Relaxed point defects in C2N2SeS2 (Pnma)

Each is one defect in a periodic cell, named by the atoms that it adds and removes. Nearby atoms may have rearranged, and its site needn't be the most stable one. Unless it was free, the lattice is the bulk crystal's, which may come from another functional.

As in place of one Se atom (AsC24N24S24Se11, charge -1), relaxed in r2SCAN+rVV10:
84
Lattice="-9.6289 0 0 0 0 -12.8639 0 -12.8685 0" pbc="T T T"
Se -9.126 -3.217 -12.832
N -2.848 -5.053 -12.237
N -2.846 -1.384 -12.231
S -9.054 -11.365 -11.869
S -9.058 -7.937 -11.873
S -4.237 -11.369 -11.63
S -4.237 -7.943 -11.633
N -7.661 -5.12 -11.404
N -7.66 -1.317 -11.4
Se -4.362 -3.218 -10.755
C -2.869 -11.489 -10.702
C -2.871 -7.818 -10.702
C -6.707 -5.046 -10.732
C -6.706 -1.393 -10.727
As -5.318 -9.65 -10.519
N -1.892 -11.582 -10.051
N -1.892 -7.724 -10.054
S -5.362 -4.95 -9.75
S -5.361 -1.49 -9.746
S -0.549 -4.953 -9.577
S -0.549 -1.477 -9.572
N -6.845 -11.703 -9.198
N -6.842 -7.61 -9.202
Se -0.546 -9.647 -8.689
C -7.808 -11.544 -8.552
C -7.808 -7.759 -8.557
C -1.896 -5.056 -8.597
Se -9.189 -3.217 -8.567
C -1.895 -1.377 -8.592
N -2.848 -5.13 -7.921
N -2.847 -1.306 -7.915
S -9.164 -11.359 -7.603
S -9.166 -7.938 -7.61
S -4.218 -11.354 -7.496
S -4.219 -7.955 -7.498
N -7.689 -5.092 -7.054
N -7.693 -1.349 -7.048
Se -5.248 -9.651 -6.482
Se -4.333 -3.218 -6.497
C -2.941 -11.492 -6.431
C -2.941 -7.815 -6.436
C -6.709 -5.023 -6.419
C -6.712 -1.416 -6.415
N -2.014 -11.6 -5.725
N -2.012 -7.705 -5.731
S -5.333 -4.942 -5.478
S -5.335 -1.495 -5.476
S -0.55 -4.937 -5.264
S -0.551 -1.499 -5.262
N -6.774 -11.582 -4.993
N -6.772 -7.723 -4.988
Se -0.479 -9.651 -4.355
C -7.733 -11.474 -4.331
C -7.733 -7.829 -4.328
C -1.897 -5.038 -4.284
Se -9.172 -3.219 -4.251
C -1.898 -1.4 -4.282
N -2.854 -5.123 -3.616
N -2.854 -1.315 -3.614
S -9.076 -11.36 -3.347
S -9.078 -7.942 -3.346
S -4.27 -11.356 -3.069
S -4.274 -7.949 -3.069
N -7.654 -5.125 -2.829
N -7.651 -1.311 -2.83
C -6.701 -5.041 -2.155
Se -4.355 -3.219 -2.18
C -6.699 -1.395 -2.155
C -2.903 -11.484 -2.122
C -2.905 -7.82 -2.124
Se -5.276 -9.653 -2.014
N -1.924 -11.593 -1.49
N -1.925 -7.71 -1.494
S -5.357 -4.942 -1.171
S -5.356 -1.494 -1.17
S -0.51 -4.939 -0.979
S -0.509 -1.492 -0.975
N -6.813 -11.616 -0.729
N -6.808 -7.691 -0.723
C -7.736 -11.492 -0.021
Se -0.443 -9.651 -0.009
C -7.736 -7.811 -0.02
C -1.877 -5.005 -0.023
C -1.876 -1.429 -0.019

As in place of one Se atom (AsC24N24S24Se11, charge +1), loosely relaxed in r2SCAN+rVV10:
84
Lattice="-9.6289 0 0 0 0 -12.8639 0 -12.8685 0" pbc="T T T"
C -1.895 -5.041 -12.826
Se -9.17 -3.217 -12.826
C -1.892 -1.392 -12.825
N -2.834 -5.133 -12.134
N -2.83 -1.299 -12.131
S -9.11 -11.383 -12.007
S -9.12 -7.917 -12.007
S -4.299 -11.353 -11.358
S -4.282 -7.953 -11.376
N -7.694 -5.218 -11.329
N -7.694 -1.222 -11.335
Se -4.345 -3.22 -10.775
C -6.728 -5.07 -10.685
C -6.729 -1.371 -10.689
C -2.94 -11.214 -10.515
C -2.926 -8.09 -10.531
N -1.947 -11.18 -9.852
N -1.934 -8.125 -9.867
S -5.374 -4.904 -9.724
S -5.377 -1.538 -9.726
As -5.376 -9.649 -9.625
S -0.604 -4.899 -9.564
S -0.604 -1.529 -9.562
N -6.74 -11.005 -9.474
N -6.742 -8.288 -9.518
Se -0.773 -9.649 -9.179
C -7.727 -8.128 -8.852
C -7.729 -11.167 -8.817
C -1.931 -5.067 -8.566
C -1.933 -1.367 -8.568
Se -9.188 -3.214 -8.532
S -9.025 -7.846 -7.969
S -9.032 -11.451 -7.944
N -2.878 -5.218 -7.893
N -2.883 -1.218 -7.898
S -4.325 -11.411 -7.197
S -4.318 -7.887 -7.19
N -7.625 -5.133 -7.175
N -7.621 -1.298 -7.184
C -6.697 -5.034 -6.468
C -6.695 -1.398 -6.475
C -2.858 -11.449 -6.408
C -2.854 -7.85 -6.395
Se -4.348 -3.216 -6.446
Se -5.32 -9.649 -6.198
N -1.817 -11.517 -5.88
N -1.815 -7.787 -5.863
S -5.385 -4.914 -5.442
S -5.385 -1.517 -5.446
S -0.516 -4.929 -5.262
S -0.516 -1.507 -5.263
N -6.792 -11.541 -5.02
N -6.786 -7.754 -4.993
C -7.727 -11.472 -4.318
Se -0.423 -9.651 -4.328
C -7.727 -7.825 -4.3
C -1.871 -5.065 -4.296
C -1.872 -1.372 -4.299
Se -9.141 -3.215 -4.238
N -2.836 -5.18 -3.642
N -2.836 -1.259 -3.644
S -9.054 -11.38 -3.312
S -9.06 -7.924 -3.303
S -4.259 -11.379 -3.102
S -4.259 -7.922 -3.091
N -7.654 -5.176 -2.794
N -7.65 -1.255 -2.8
Se -4.345 -3.217 -2.18
C -2.91 -11.488 -2.125
Se -5.244 -9.654 -2.072
C -2.914 -7.816 -2.109
C -6.696 -5.064 -2.131
C -6.693 -1.369 -2.136
N -1.952 -11.574 -1.46
N -1.96 -7.733 -1.438
S -5.347 -4.932 -1.155
S -5.345 -1.501 -1.159
S -0.567 -4.925 -0.968
S -0.566 -1.511 -0.968
N -6.687 -11.532 -0.61
N -6.681 -7.778 -0.584
Se -0.478 -9.654 -0.168
C -7.698 -11.461 -0.024
C -7.699 -7.845 -0.01

P in place of one S atom (C24N24PS23Se12, charge -1), loosely relaxed in r2SCAN+rVV10:
84
Lattice="-9.6289 0 0 0 0 -12.8639 0 -12.8685 0" pbc="T T T"
C -1.895 -1.367 -12.862
Se -0.365 -9.852 -12.849
C -7.688 -7.755 -12.847
Se -9.182 -3.196 -12.848
N -2.854 -5.111 -12.211
N -2.854 -1.302 -12.196
S -9.06 -7.808 -11.948
P -8.932 -11.437 -11.815
S -4.219 -11.365 -11.709
S -4.233 -7.937 -11.734
N -7.669 -5.034 -11.359
N -7.653 -1.379 -11.36
Se -4.305 -3.211 -10.757
C -2.925 -11.497 -10.66
Se -5.258 -9.65 -10.728
C -2.903 -7.823 -10.728
C -6.697 -4.988 -10.712
C -6.687 -1.428 -10.701
N -1.968 -7.715 -10.033
N -2.019 -11.613 -9.929
S -5.326 -4.936 -9.761
S -5.323 -1.492 -9.742
S -0.552 -4.934 -9.564
S -0.55 -1.484 -9.538
N -6.723 -7.705 -9.222
N -6.681 -11.607 -9.106
Se -0.433 -9.661 -8.691
C -7.705 -7.815 -8.596
C -1.897 -5.044 -8.58
C -1.895 -1.397 -8.553
C -7.682 -11.491 -8.512
Se -9.182 -3.218 -8.536
N -2.851 -5.136 -7.909
N -2.849 -1.319 -7.88
S -9.078 -7.941 -7.655
S -9.081 -11.355 -7.611
S -4.267 -11.358 -7.377
S -4.276 -7.93 -7.389
N -7.69 -5.128 -7.081
N -7.696 -1.329 -7.069
Se -4.365 -3.221 -6.479
C -2.915 -11.455 -6.4
Se -5.291 -9.643 -6.37
C -2.923 -7.829 -6.413
C -6.726 -5.039 -6.425
C -6.727 -1.41 -6.419
N -1.957 -7.73 -5.762
N -1.949 -11.564 -5.75
S -5.37 -4.938 -5.456
S -5.365 -1.5 -5.46
S -0.534 -4.944 -5.254
S -0.53 -1.499 -5.254
N -6.838 -11.575 -5.02
N -6.842 -7.722 -4.982
C -7.757 -11.474 -4.302
C -7.766 -7.823 -4.271
C -1.913 -5.012 -4.316
C -1.91 -1.431 -4.318
Se -0.47 -9.651 -4.239
Se -9.161 -3.22 -4.235
N -2.898 -5.074 -3.688
N -2.895 -1.368 -3.69
S -9.054 -11.36 -3.256
S -4.375 -11.332 -3.17
S -9.073 -7.942 -3.237
S -4.387 -7.941 -3.107
N -7.669 -5.14 -2.81
N -7.674 -1.315 -2.834
C -3.005 -11.556 -2.247
C -3.003 -7.75 -2.2
Se -4.38 -3.208 -2.17
C -6.722 -1.373 -2.157
C -6.721 -5.053 -2.13
Se -5.366 -9.664 -2.027
N -2.027 -11.786 -1.648
N -2.011 -7.547 -1.613
S -5.371 -1.462 -1.181
S -5.376 -4.937 -1.148
S -0.561 -4.91 -1.006
S -0.54 -1.451 -0.968
N -6.653 -11.636 -0.776
N -6.694 -7.707 -0.615
C -7.576 -11.537 -0.05
C -1.903 -5.023 -0.023

P in place of one S atom (C24N24PS23Se12, charge +1), loosely relaxed in r2SCAN+rVV10:
84
Lattice="-9.6289 0 0 0 0 -12.8639 0 -12.8685 0" pbc="T T T"
P -0.383 -11.517 -12.358
N -2.833 -5.247 -12.229
N -2.82 -1.367 -12.214
S -9.047 -8.108 -11.933
C -8.459 -11.294 -11.579
S -4.138 -8.01 -11.618
N -7.294 -11.338 -11.539
N -7.717 -1.514 -11.463
N -7.642 -5.25 -11.426
S -4.33 -11.53 -11.275
N -1.541 -11.488 -11.069
C -2.74 -11.45 -11.108
C -6.684 -5.151 -10.762
Se -4.339 -3.318 -10.786
C -6.77 -1.588 -10.781
C -2.749 -7.841 -10.696
Se -5.17 -9.48 -10.371
N -1.779 -7.761 -10.049
S -5.331 -5.047 -9.785
S -5.432 -1.642 -9.783
S -0.517 -4.976 -9.551
S -0.507 -1.565 -9.637
N -6.652 -7.83 -9.275
N -6.54 -11.517 -8.841
C -1.859 -1.352 -8.681
Se -0.335 -9.714 -8.602
C -7.604 -7.912 -8.597
C -1.88 -5.065 -8.593
Se -9.145 -3.255 -8.543
C -7.591 -11.498 -8.33
N -2.82 -1.17 -8.036
N -2.851 -5.145 -7.944
S -8.954 -7.977 -7.622
S -9.061 -11.451 -7.537
S -4.082 -11.32 -7.359
S -4.139 -7.854 -7.347
N -7.665 -5.15 -7.173
N -7.719 -1.328 -7.102
C -6.713 -5.011 -6.505
Se -4.355 -3.168 -6.537
C -6.739 -1.387 -6.466
Se -5.153 -9.601 -6.395
C -2.78 -7.768 -6.387
C -2.77 -11.411 -6.332
N -1.801 -7.703 -5.748
N -1.838 -11.513 -5.631
S -5.375 -4.874 -5.516
S -5.362 -1.448 -5.525
S -0.527 -4.895 -5.267
S -0.542 -1.461 -5.256
N -6.786 -7.693 -5.112
N -6.781 -11.555 -5.046
C -7.703 -7.767 -4.388
C -7.703 -11.46 -4.331
Se -0.403 -9.601 -4.3
C -1.919 -4.955 -4.348
Se -9.151 -3.179 -4.255
C -1.898 -1.339 -4.287
N -2.917 -5.013 -3.741
N -2.861 -1.217 -3.633
S -9.002 -11.321 -3.293
S -9.004 -7.862 -3.35
S -4.458 -7.843 -3.296
S -4.428 -11.349 -3.229
N -7.637 -5.151 -2.844
N -7.65 -1.205 -2.769
C -3.073 -7.674 -2.373
C -3.132 -11.386 -2.187
Se -5.383 -9.575 -2.24
C -6.676 -5.043 -2.184
Se -4.334 -3.189 -2.224
C -6.695 -1.344 -2.107
N -2.074 -7.492 -1.793
N -2.233 -11.383 -1.44
S -5.319 -4.925 -1.219
S -0.617 -1.759 -1.097
S -5.344 -1.502 -1.14
S -0.523 -5.133 -1.013
N -6.704 -7.791 -0.636
Se -0.643 -9.436 -0.383
C -1.909 -1.562 -0.06
C -7.673 -7.953 -0.001
C -1.875 -5.196 -0.036
Se -9.161 -3.394 -0.02

P in place of one S atom (C24N24PS23Se12, atomic moments summing to 0.5 μB), loosely relaxed in r2SCAN+rVV10:
84
Lattice="-9.6289 0 0 0 0 -12.8639 0 -12.8685 0" pbc="T T T"
C -1.887 -5.013 -12.849
Se -9.147 -3.203 -12.787
C -1.891 -1.389 -12.841
N -2.853 -5.111 -12.196
N -2.867 -1.319 -12.199
P -9.157 -11.498 -11.898
S -9.018 -8.106 -11.89
S -4.266 -11.363 -11.683
S -4.239 -7.934 -11.708
N -7.669 -5.13 -11.408
N -7.658 -1.291 -11.36
Se -4.348 -3.222 -10.752
C -2.94 -11.494 -10.679
Se -5.261 -9.636 -10.679
C -2.886 -7.826 -10.735
C -6.712 -5.046 -10.739
C -6.698 -1.391 -10.699
N -1.927 -7.741 -10.07
N -2.002 -11.604 -9.988
S -5.366 -4.949 -9.754
S -5.351 -1.51 -9.722
S -0.548 -4.941 -9.544
S -0.557 -1.508 -9.526
N -6.783 -11.557 -9.261
N -6.773 -7.72 -9.25
C -7.737 -11.475 -8.587
Se -0.463 -9.669 -8.629
C -7.732 -7.828 -8.59
C -1.899 -5.055 -8.569
Se -9.173 -3.226 -8.518
C -1.903 -1.41 -8.543
N -2.859 -5.151 -7.906
N -2.861 -1.321 -7.876
S -9.081 -11.378 -7.601
S -9.084 -7.946 -7.616
S -4.272 -11.37 -7.41
S -4.265 -7.931 -7.416
N -7.685 -5.145 -7.092
N -7.685 -1.295 -7.074
Se -4.359 -3.222 -6.471
C -2.914 -11.477 -6.445
Se -5.277 -9.647 -6.397
C -2.911 -7.824 -6.443
C -6.724 -5.048 -6.431
C -6.72 -1.39 -6.419
N -1.947 -11.572 -5.793
N -1.948 -7.731 -5.784
S -5.373 -4.938 -5.456
S -5.363 -1.505 -5.453
S -0.541 -4.923 -5.254
S -0.538 -1.489 -5.253
N -6.778 -11.568 -4.97
N -6.794 -7.735 -4.989
C -7.731 -11.472 -4.298
Se -0.464 -9.645 -4.322
C -7.741 -7.826 -4.308
C -1.905 -5.008 -4.295
C -1.891 -1.386 -4.279
Se -9.163 -3.205 -4.232
N -2.88 -5.082 -3.653
N -2.853 -1.295 -3.62
S -9.074 -11.359 -3.313
S -9.079 -7.929 -3.313
S -4.288 -7.916 -3.177
S -4.249 -11.359 -3.148
N -7.669 -5.142 -2.804
N -7.664 -1.261 -2.784
C -2.937 -7.732 -2.209
Se -4.354 -3.207 -2.188
C -2.925 -11.5 -2.142
Se -5.258 -9.634 -2.131
C -6.707 -5.047 -2.143
C -6.702 -1.368 -2.126
N -1.973 -7.56 -1.57
N -1.993 -11.626 -1.446
S -5.352 -4.933 -1.174
S -5.351 -1.495 -1.154
S -0.532 -4.909 -0.955
S -0.521 -1.463 -0.93
N -6.749 -7.756 -0.688
N -6.706 -11.504 -0.628
Se -0.543 -9.721 -0.108
C -7.7 -11.466 -0.008
C -7.696 -7.922 -0.022
